Relaxed structures: P42/mnm RuO2(100) on Fm-3m ThO2(110)

3 cells of RuO2(100) on 2 of ThO2(110), with [01-1] along [001]; the film is strained by +3.8% and +2.1% in the plane and −3.9% along its normal. The learned potential PET-MAD placed the film on the substrate, for up to three pairs of terminations. DFT then relaxed up to 6 Å on each side of the interface, with the rest of the substrate held and the rest of the film rigid, and the same atoms of each slab alone.

The interface (76 O, 18 Ru and 20 Th atoms), relaxed in r2SCAN+rVV10:
114
Lattice="0 5.5896 0 -7.9049 0 0 0 0 46.08" pbc="T T F"
O -3.952 1.472 6.792
O 0 1.472 6.792
O -3.952 4.104 6.795
O 0 4.104 6.795
Th -5.923 2.789 6.898
Th -1.971 2.789 6.898
Th -7.903 5.585 8.569
Th -3.951 5.585 8.569
O -5.926 1.411 8.694
O -1.974 1.411 8.694
O -5.928 4.168 8.695
O -1.976 4.168 8.695
O -3.954 1.395 10.669
O -0.001 1.395 10.669
Th -5.927 2.793 10.688
Th -1.974 2.793 10.688
O -3.953 4.188 10.667
O -0.001 4.188 10.667
Th -3.952 0 12.638
Th 0 0 12.638
O -5.929 1.397 12.638
O -1.976 1.397 12.638
O -5.929 4.192 12.638
O -1.976 4.192 12.638
O -3.952 1.397 14.614
O 0 1.397 14.614
Th -5.929 2.795 14.614
Th -1.976 2.795 14.614
O -3.952 4.192 14.614
O 0 4.192 14.614
Th -3.952 0 16.59
Th 0 0 16.59
O -5.929 1.397 16.59
O -1.976 1.397 16.59
O -5.929 4.192 16.59
O -1.976 4.192 16.59
O -3.952 1.397 18.566
O 0 1.397 18.566
Th -5.929 2.795 18.566
Th -1.976 2.795 18.566
O -3.952 4.192 18.566
O 0 4.192 18.566
Th -7.89 0.009 20.548
Th -3.975 0.017 20.535
O -5.938 1.383 20.477
O -1.968 1.378 20.54
O -1.991 4.182 20.49
O -5.928 4.204 20.622
O -4.036 1.455 22.431
Th -1.981 2.74 22.431
O -7.808 1.457 22.48
Th -5.93 2.872 22.631
O -0.227 4.268 22.644
O -3.775 4.264 22.674
O -1.978 1.345 24.167
O -5.999 4.495 24.222
Th -4.019 0.132 24.46
Th -7.869 0.179 24.494
O -5.849 1.53 24.528
O -2.092 4.877 25.739
O -4.586 4.543 26.569
O -7.347 0.594 26.725
O -1.966 2.482 26.758
Ru -2.777 4.131 27.368
Ru -5.559 0.333 27.609
Ru -0.299 2.162 27.634
O -3.617 0.199 28.273
O -6.287 2.052 28.327
O -1.034 3.914 28.311
O -3.65 3.004 28.789
O -1.069 1.062 28.886
O -6.305 4.784 28.851
Ru -5.446 3.195 29.648
Ru -2.873 1.334 29.65
Ru -0.228 5.029 29.687
O -4.663 1.556 30.496
O -7.295 3.407 30.516
O -2.04 5.279 30.525
O -7.297 0.617 30.968
O -2.034 2.491 30.962
O -4.655 4.354 30.968
Ru -5.49 0.383 31.815
Ru -0.225 2.243 31.814
Ru -2.858 4.106 31.819
O -3.686 0.144 32.66
O -6.321 2.007 32.66
O -1.051 3.871 32.66
O -1.053 1.076 33.103
O -3.688 2.939 33.103
O -6.323 4.803 33.103
Ru -2.856 1.308 33.957
Ru -5.491 3.172 33.957
Ru -0.221 5.035 33.957
O -4.662 1.551 34.807
O -7.297 3.414 34.807
O -2.027 5.278 34.807
O -7.298 0.623 35.259
O -2.028 2.486 35.259
O -4.663 4.349 35.259
Ru -5.492 0.38 36.108
Ru -0.222 2.243 36.108
Ru -2.857 4.107 36.108
O -3.695 0.128 36.972
O -6.33 1.992 36.972
O -1.06 3.855 36.972
O -1.029 1.097 37.431
O -3.664 2.961 37.431
O -6.299 4.824 37.431
Ru -2.907 1.24 38.269
Ru -5.542 3.104 38.269
Ru -0.272 4.967 38.269
O -4.544 1.722 39.165
O -7.179 3.586 39.165
O -1.909 5.449 39.165

The strained slab of P42/mnm RuO2(100) alone (36 O and 18 Ru atoms), relaxed in r2SCAN+rVV10:
54
Lattice="0 5.5896 0 -7.9049 0 0 0 0 25.6" pbc="T T F"
O -7.385 0.814 6.529
O -2.115 2.677 6.529
O -4.75 4.541 6.529
Ru -5.75 0.333 7.426
Ru -0.48 2.197 7.426
Ru -3.115 4.06 7.426
O -3.87 0.197 8.259
O -6.505 2.061 8.259
O -1.236 3.924 8.259
O -1.267 1.083 8.728
O -3.902 2.947 8.729
O -6.537 4.81 8.729
Ru -3.066 1.335 9.578
Ru -5.701 3.198 9.578
Ru -0.431 5.061 9.578
O -4.873 1.572 10.435
O -7.508 3.435 10.435
O -2.238 5.298 10.435
O -7.51 0.638 10.875
O -2.24 2.501 10.875
O -4.875 4.364 10.875
Ru -5.707 0.393 11.733
Ru -0.437 2.256 11.733
Ru -3.072 4.119 11.733
O -3.898 0.157 12.576
O -6.533 2.02 12.576
O -1.263 3.884 12.576
O -1.266 1.089 13.019
O -3.901 2.952 13.019
O -6.536 4.815 13.019
Ru -3.068 1.321 13.874
Ru -5.703 3.184 13.874
Ru -0.433 5.048 13.874
O -4.875 1.564 14.723
O -7.51 3.427 14.723
O -2.24 5.29 14.723
O -7.51 0.635 15.175
O -2.24 2.498 15.175
O -4.875 4.362 15.175
Ru -5.705 0.393 16.025
Ru -0.435 2.256 16.025
Ru -3.07 4.119 16.025
O -3.907 0.141 16.889
O -6.542 2.004 16.889
O -1.272 3.868 16.889
O -1.242 1.11 17.348
O -3.877 2.973 17.348
O -6.512 4.837 17.348
Ru -3.119 1.253 18.185
Ru -5.754 3.116 18.185
Ru -0.484 4.979 18.185
O -4.757 1.735 19.082
O -7.392 3.598 19.082
O -2.122 5.462 19.082
